Relaxed crystal structures

Ti4Co7Si3 (R-3), relaxed in r2SCAN:
{"group": "R-3", "cell": {"a": 10.764, "c": 9.967}, "sites": [["Ti", "3a", 0, 0, 0], ["Si", "18f", 0.4287, 0.1432, 0.0008], ["Ti", "3b", 0, 0, 0.5], ["Ti", "18f", 0.4246, 0.1409, 0.5026], ["Co", "6c", 0, 0, 0.2511], ["Co", "18f", 0.4286, 0.143, 0.2502], ["Co", "18f", 0.4298, 0.1434, 0.7504]]}
